Relaxed structures: P21/m Bi2In4S9(001) on F-43m GaAs(110)

1 cell of Bi2In4S9(001) on 2 of GaAs(110), with [010] along [1-10]; the film is strained by +1.8% and +1.6% in the plane and −1.2% along its normal. The learned potential PET-MAD placed the film on the substrate, for up to three pairs of terminations. DFT then relaxed up to 6 Å on each side of the interface, with the rest of the substrate held and the rest of the film rigid, and the same atoms of each slab alone.

The interface (24 As, 8 Bi, 24 Ga, 16 In and 36 S atoms), relaxed in r2SCAN+rVV10:
108
Lattice="3.9949 0 0 0 11.2994 0 0 0 69.12" pbc="T T F"
As 3.987 1.229 7.279
As 3.987 6.878 7.279
Ga 1.99 2.421 7.948
Ga 1.99 8.071 7.948
Ga 3.994 0.015 9.432
Ga 3.994 5.665 9.432
As 1.995 4.246 9.532
As 1.995 9.896 9.532
As 3.994 1.387 11.498
Ga 1.997 2.811 11.53
As 3.994 7.037 11.498
Ga 1.997 8.46 11.53
Ga 0 0 13.511
As 1.998 4.237 13.511
Ga 0 5.65 13.511
As 1.998 9.887 13.511
As 0 1.412 15.509
Ga 1.998 2.825 15.509
As 0 7.062 15.509
Ga 1.998 8.475 15.509
Ga 0 0 17.506
As 1.998 4.237 17.506
Ga 0 5.65 17.506
As 1.998 9.887 17.506
As 0 1.412 19.504
Ga 1.998 2.825 19.504
As 0 7.062 19.504
Ga 1.998 8.475 19.504
Ga 0 0 21.501
As 1.998 4.237 21.501
Ga 0 5.65 21.501
As 1.998 9.887 21.501
As 0 1.412 23.499
Ga 1.998 2.825 23.499
As 0 7.062 23.499
Ga 1.998 8.475 23.499
As 1.989 4.253 25.492
Ga 3.989 5.647 25.497
As 1.995 9.86 25.513
Ga 3.989 11.282 25.471
As 3.968 1.489 27.392
Ga 1.97 2.884 27.518
As 0.021 7.006 27.538
Ga 2.02 8.413 27.507
Ga 3.94 11.257 29.226
As 1.923 9.842 29.449
Ga 3.954 5.58 29.537
As 1.991 4.148 29.632
S 0.253 0.993 31.267
S 3.382 6.823 31.521
In 2.387 2.591 31.864
Bi 3.182 9.465 32.082
S 0.557 3.839 33.115
In 0.954 6.352 33.499
S 1.26 8.983 33.816
S 2.604 1.058 34.298
S 2.91 6.306 35.041
In 0.61 2.212 35.167
Bi 2.765 9.316 36.9
S 0.767 3.536 37.23
S 0.767 11.16 37.217
In 2.766 5.165 37.264
S 0.772 7.247 37.564
S 2.765 9.346 39.475
In 0.765 0.115 39.766
S 2.764 1.746 39.801
S 2.766 5.423 39.811
Bi 0.771 7.266 40.135
In 2.766 3.025 41.884
S 0.769 10.268 41.999
S 0.769 4.293 42.64
S 2.766 7.651 43.5
In 2.766 10.306 43.577
S 2.767 1.556 43.997
In 0.769 3.046 44.994
Bi 0.769 7.326 45.274
S 0.766 9.943 45.468
S 2.767 4.603 45.762
S 0.768 1.909 47.271
S 2.768 7.868 47.569
Bi 2.765 10.489 47.776
In 2.766 3.469 48.038
S 0.769 4.956 49.042
In 0.771 7.503 49.46
S 0.769 10.156 49.548
S 2.766 2.222 50.39
S 2.768 7.555 51.04
In 0.768 3.479 51.157
Bi 2.765 10.551 52.902
S 0.767 1.095 53.219
S 0.767 4.771 53.231
In 2.766 6.4 53.266
S 0.772 8.481 53.566
S 2.765 10.58 55.477
In 0.765 1.35 55.768
S 2.764 2.981 55.803
S 2.766 6.658 55.813
Bi 0.771 8.501 56.137
In 2.764 3.796 58.111
S 0.765 0.8 58.205
S 0.767 5.278 58.508
S 2.758 8.914 58.92
In 2.761 0.225 59.759
S 2.764 2.806 60.473
Bi 0.757 8.302 60.554
In 0.773 4.618 60.98
S 0.76 10.758 61.37
S 2.777 5.958 61.871

The strained slab of P21/m Bi2In4S9(001) alone (8 Bi, 16 In and 36 S atoms), relaxed in r2SCAN+rVV10:
60
Lattice="3.9949 0 0 0 11.2994 0 0 0 44.8" pbc="T T F"
S 0.725 0.614 7.044
S 2.739 7.111 7.553
In 2.723 1.952 7.935
S 0.732 3.767 8.445
Bi 2.738 9.569 8.361
In 0.74 6.348 9.163
S 0.737 8.957 9.995
S 2.733 1.29 10.407
S 2.735 5.778 10.719
In 0.735 2.774 10.803
Bi 2.734 9.362 12.785
S 0.736 3.582 13.114
In 2.735 5.211 13.149
S 0.736 11.206 13.102
S 0.741 7.293 13.449
S 2.734 9.392 15.36
In 0.734 0.161 15.651
S 2.733 1.792 15.686
S 2.735 5.469 15.696
Bi 0.74 7.312 16.02
In 2.735 3.071 17.769
S 0.738 10.314 17.884
S 0.738 4.339 18.525
S 2.736 7.697 19.385
In 2.735 10.352 19.462
S 2.736 1.602 19.882
In 0.738 3.092 20.879
Bi 0.738 7.372 21.159
S 0.735 9.989 21.353
S 2.736 4.649 21.647
S 0.737 1.955 23.156
S 2.737 7.914 23.454
Bi 2.735 10.535 23.661
In 2.735 3.515 23.922
S 0.738 5.002 24.927
In 0.74 7.549 25.345
S 0.738 10.202 25.433
S 2.735 2.268 26.275
S 2.737 7.601 26.925
In 0.737 3.525 27.042
Bi 2.734 10.597 28.787
S 0.736 1.141 29.104
S 0.736 4.817 29.116
In 2.735 6.446 29.151
S 0.741 8.527 29.451
S 2.734 10.627 31.362
In 0.734 1.396 31.653
S 2.733 3.027 31.688
S 2.735 6.704 31.698
Bi 0.74 8.547 32.022
In 2.733 3.842 33.996
S 0.734 0.846 34.09
S 0.736 5.325 34.393
S 2.727 8.96 34.805
In 2.731 0.271 35.644
S 2.733 2.852 36.358
Bi 0.726 8.348 36.439
In 0.743 4.665 36.865
S 0.729 10.804 37.255
S 2.746 6.005 37.755

The interface (24 As, 8 Bi, 24 Ga, 16 In and 36 S atoms), relaxed in r2SCAN+rVV10:
108
Lattice="3.9949 0 0 0 11.2994 0 0 0 69.12" pbc="T T F"
As 3.987 1.229 6.975
As 3.987 6.878 6.975
Ga 1.99 2.421 7.645
Ga 1.99 8.071 7.645
Ga 3.994 0.015 9.129
Ga 3.994 5.665 9.129
As 1.995 4.246 9.229
As 1.995 9.896 9.229
As 3.994 1.387 11.195
Ga 1.997 2.811 11.226
As 3.994 7.037 11.195
Ga 1.997 8.46 11.226
Ga 0 0 13.208
As 1.998 4.237 13.208
Ga 0 5.65 13.208
As 1.998 9.887 13.208
As 0 1.412 15.206
Ga 1.998 2.825 15.206
As 0 7.062 15.206
Ga 1.998 8.475 15.206
Ga 0 0 17.203
As 1.998 4.237 17.203
Ga 0 5.65 17.203
As 1.998 9.887 17.203
As 0 1.412 19.201
Ga 1.998 2.825 19.201
As 0 7.062 19.201
Ga 1.998 8.475 19.201
Ga 0 0 21.198
As 1.998 4.237 21.198
Ga 0 5.65 21.198
As 1.998 9.887 21.198
As 0 1.412 23.195
Ga 1.998 2.825 23.195
As 0 7.062 23.195
Ga 1.998 8.475 23.195
Ga 0.003 0.04 25.234
As 2 4.21 25.187
Ga 0.003 5.611 25.166
As 2 9.922 25.169
As 0.005 7.025 27.139
Ga 2.003 8.401 27.061
As 0.004 1.47 27.274
Ga 2.001 2.909 27.262
As 2.002 9.791 29.041
Ga 0.005 11.126 29.092
Ga 0.005 5.659 29.172
As 2.003 4.267 29.262
S 0.005 6.968 31.116
In 2.002 8.461 31.276
S 0.015 0.281 31.433
Bi 2.011 2.384 31.637
S 0.014 4.025 32.315
S 2.007 9.156 33.633
Bi 0.004 11.045 34.059
S 2.009 1.692 34.251
S 2.001 5.665 34.693
In 0.002 4.043 34.769
In 2.008 6.896 36.765
S 0.011 2.839 36.88
S 0.012 8.163 37.521
S 2.009 0.222 38.38
In 2.009 2.877 38.457
S 2.009 5.426 38.878
In 0.011 6.916 39.874
Bi 0.011 11.196 40.155
S 0.009 2.514 40.349
S 2.01 8.473 40.643
S 0.011 5.779 42.152
S 2.01 0.439 42.45
Bi 2.008 3.06 42.656
In 2.008 7.34 42.918
S 0.012 8.827 43.923
In 0.013 0.074 44.341
S 0.011 2.727 44.428
S 2.008 6.092 45.271
S 2.011 0.126 45.921
In 0.011 7.349 46.038
Bi 2.008 3.122 47.782
S 0.009 4.965 48.1
S 0.009 8.641 48.112
In 2.009 10.27 48.147
S 0.014 1.052 48.447
S 2.008 3.151 50.357
In 0.007 5.22 50.649
S 2.006 6.852 50.683
S 2.009 10.528 50.694
Bi 0.013 1.071 51.018
In 2.008 8.13 52.767
S 0.011 4.074 52.882
S 0.012 9.398 53.523
S 2.009 1.457 54.383
In 2.009 4.112 54.459
S 2.009 6.661 54.88
In 0.011 8.151 55.877
Bi 0.011 1.131 56.157
S 0.009 3.748 56.351
S 2.01 9.708 56.645
S 0.164 7.073 58.312
S 1.948 1.699 58.374
Bi 1.799 4.233 58.66
In 2.186 8.617 58.947
S 3.983 10.424 59.383
S 3.81 3.862 60.466
In 3.302 1.351 60.565
S 2.49 8.225 61.741
In 0.553 9.729 61.708
S 1.276 0.798 62.196

The strained slab of P21/m Bi2In4S9(001) alone (8 Bi, 16 In and 36 S atoms), relaxed in r2SCAN+rVV10:
60
Lattice="3.9949 0 0 0 11.2994 0 0 0 44.8" pbc="T T F"
S 0.59 7.467 7.025
Bi 2.07 1.809 7.463
S 3.957 3.659 7.682
In 2.589 8.52 7.908
S 3.854 10.952 7.88
S 1.954 1.784 9.973
In 0.055 4.003 10.184
S 2.05 5.608 10.216
S 2.008 9.15 10.301
Bi 3.971 11.017 10.478
In 2.015 6.931 12.293
S 0.018 2.875 12.408
S 0.018 8.199 13.05
S 2.016 0.258 13.909
In 2.016 2.912 13.986
S 2.016 5.462 14.406
In 0.018 6.952 15.403
Bi 0.018 11.232 15.684
S 0.016 2.549 15.878
S 2.017 8.509 16.171
S 0.017 5.815 17.681
S 2.017 0.474 17.979
Bi 2.015 3.096 18.185
In 2.015 7.375 18.447
S 0.018 8.862 19.451
In 0.02 0.11 19.87
S 0.018 2.763 19.957
S 2.015 6.128 20.8
S 2.018 0.161 21.45
In 0.017 7.385 21.566
Bi 2.015 3.157 23.311
S 0.016 5.001 23.629
S 0.016 8.677 23.641
In 2.015 10.305 23.675
S 0.021 1.088 23.976
S 2.014 3.187 25.886
In 0.014 5.256 26.178
S 2.013 6.887 26.212
S 2.015 10.564 26.222
Bi 0.02 1.107 26.546
In 2.015 8.166 28.295
S 0.018 4.109 28.41
S 0.018 9.434 29.052
S 2.016 1.492 29.911
In 2.016 4.147 29.988
S 2.016 6.697 30.408
In 0.018 8.187 31.405
Bi 0.018 1.167 31.686
S 0.016 3.784 31.88
S 2.017 9.744 32.173
S 0.171 7.108 33.841
S 1.954 1.735 33.903
Bi 1.806 4.269 34.188
In 2.193 8.653 34.475
S 3.99 10.459 34.912
S 3.816 3.897 35.995
In 3.308 1.387 36.094
In 0.56 9.764 37.237
S 2.496 8.261 37.27
S 1.283 0.833 37.725

The interface (24 As, 8 Bi, 24 Ga, 16 In and 36 S atoms), relaxed in r2SCAN+rVV10:
108
Lattice="3.9949 0 0 0 11.2994 0 0 0 76.8" pbc="T T F"
As 3.987 1.229 8.271
As 3.987 6.878 8.271
Ga 1.99 2.421 8.94
Ga 1.99 8.071 8.94
Ga 3.994 0.015 10.425
Ga 3.994 5.665 10.425
As 1.995 4.246 10.525
As 1.995 9.896 10.525
As 3.994 1.387 12.49
Ga 1.997 2.811 12.522
As 3.994 7.037 12.49
Ga 1.997 8.46 12.522
Ga 0 0 14.504
As 1.998 4.237 14.504
Ga 0 5.65 14.504
As 1.998 9.887 14.504
As 0 1.412 16.501
Ga 1.998 2.825 16.501
As 0 7.062 16.501
Ga 1.998 8.475 16.501
Ga 0 0 18.499
As 1.998 4.237 18.499
Ga 0 5.65 18.499
As 1.998 9.887 18.499
As 0 1.412 20.496
Ga 1.998 2.825 20.496
As 0 7.062 20.496
Ga 1.998 8.475 20.496
Ga 0 0 22.494
As 1.998 4.237 22.494
Ga 0 5.65 22.494
As 1.998 9.887 22.494
As 0 1.412 24.491
Ga 1.998 2.825 24.491
As 0 7.062 24.491
Ga 1.998 8.475 24.491
Ga 0 11.214 26.416
As 1.996 4.302 26.459
As 1.998 9.803 26.53
Ga 3.994 5.716 26.55
As 3.994 1.504 28.248
Ga 1.997 2.892 28.436
Ga 1.997 8.45 28.62
As 3.994 6.989 28.708
Ga 3.992 11.168 29.942
Ga 3.994 5.11 30.446
As 1.994 10.021 30.607
As 1.996 3.757 30.655
Bi 1.996 7.511 32.454
S 3.994 5.826 32.792
S 1.996 8.453 34.783
S 1.995 5.25 35.89
In 3.992 6.953 35.894
S 3.994 8.227 37.983
In 1.997 4.191 38.08
S 0 2.845 38.666
In 1.996 8.187 39.608
S 1.997 10.778 39.593
S 1.997 5.641 40.12
In 0 4.053 41.063
Bi 0 11.073 41.343
S 3.993 8.456 41.537
S 1.999 2.496 41.831
S 3.994 5.19 43.34
S 1.999 10.531 43.638
Bi 1.997 7.909 43.845
In 1.997 3.63 44.106
S 0 2.143 45.111
In 0.002 10.895 45.529
S 0 8.242 45.617
S 1.997 4.877 46.459
S 2 10.844 47.109
In 3.994 3.62 47.226
Bi 1.997 7.848 48.971
In 1.997 0.699 49.335
S 3.993 2.328 49.3
S 3.993 6.004 49.288
S 0.003 9.917 49.635
S 1.996 7.818 51.545
In 3.991 5.749 51.837
S 1.998 0.441 51.882
S 1.995 4.118 51.872
Bi 0.002 9.898 52.206
In 1.997 2.839 53.955
S 0 6.895 54.07
S 0 1.571 54.711
In 1.998 6.858 55.647
S 1.998 9.512 55.571
S 1.998 4.308 56.068
In 0 2.818 57.065
Bi 0 9.838 57.345
S 3.993 7.221 57.539
S 1.999 1.261 57.833
S 3.994 3.955 59.342
S 1.999 9.296 59.64
Bi 1.997 6.675 59.847
In 1.997 2.395 60.108
S 0 0.908 61.113
S 3.994 7.021 61.593
In 0.002 9.628 61.587
S 2 3.684 62.507
In 0.002 2.365 63.141
S 1.998 9.654 63.181
S 3.986 1.27 65.303
In 1.988 10.881 65.347
S 3.994 9.192 66.195
S 1.996 0.292 68.15
Bi 3.993 9.968 68.545

The strained slab of P21/m Bi2In4S9(001) alone (8 Bi, 16 In and 36 S atoms), relaxed in r2SCAN+rVV10:
60
Lattice="3.9949 0 0 0 11.2994 0 0 0 50.4" pbc="T T F"
Bi 1.995 7.876 7.243
S 3.992 6.236 7.603
S 1.995 8.636 9.582
S 1.995 5.266 10.484
In 3.992 6.946 10.457
S 3.994 8.151 12.609
In 1.998 4.24 12.695
S 0 2.88 13.258
In 1.997 8.182 14.223
S 1.998 10.771 14.204
S 1.998 5.641 14.758
In 0.001 4.048 15.677
Bi 0.001 11.068 15.957
S 3.994 8.451 16.151
S 2 2.491 16.445
S 0 5.185 17.955
S 2 10.526 18.252
Bi 1.998 7.904 18.459
In 1.998 3.625 18.72
S 0.002 2.138 19.725
In 0.003 10.891 20.143
S 0.001 8.237 20.231
S 1.998 4.873 21.073
S 2.001 10.839 21.723
In 0.001 3.616 21.84
Bi 1.998 7.843 23.585
In 1.999 0.695 23.949
S 3.994 2.324 23.915
S 3.994 5.999 23.902
S 0.004 9.912 24.249
S 1.998 7.813 26.16
S 1.999 0.436 26.496
S 1.996 4.113 26.486
In 3.992 5.744 26.451
Bi 0.003 9.893 26.82
In 1.998 2.834 28.569
S 0.001 6.891 28.684
S 0.002 1.567 29.325
S 1.999 9.508 30.185
In 1.999 6.853 30.262
S 1.999 4.304 30.682
In 0.001 2.813 31.679
Bi 0.001 9.833 31.96
S 3.994 7.216 32.153
S 2 1.257 32.447
S 0 3.95 33.957
S 2 9.291 34.254
Bi 1.998 6.67 34.461
In 1.998 2.39 34.723
S 0.002 0.903 35.727
S 0 7.016 36.207
In 0.003 9.623 36.202
S 2.001 3.679 37.121
In 0.003 2.36 37.755
S 1.999 9.649 37.795
S 3.988 1.266 39.917
In 1.99 10.876 39.961
S 0 9.187 40.81
S 1.998 0.287 42.764
Bi 3.994 9.963 43.159
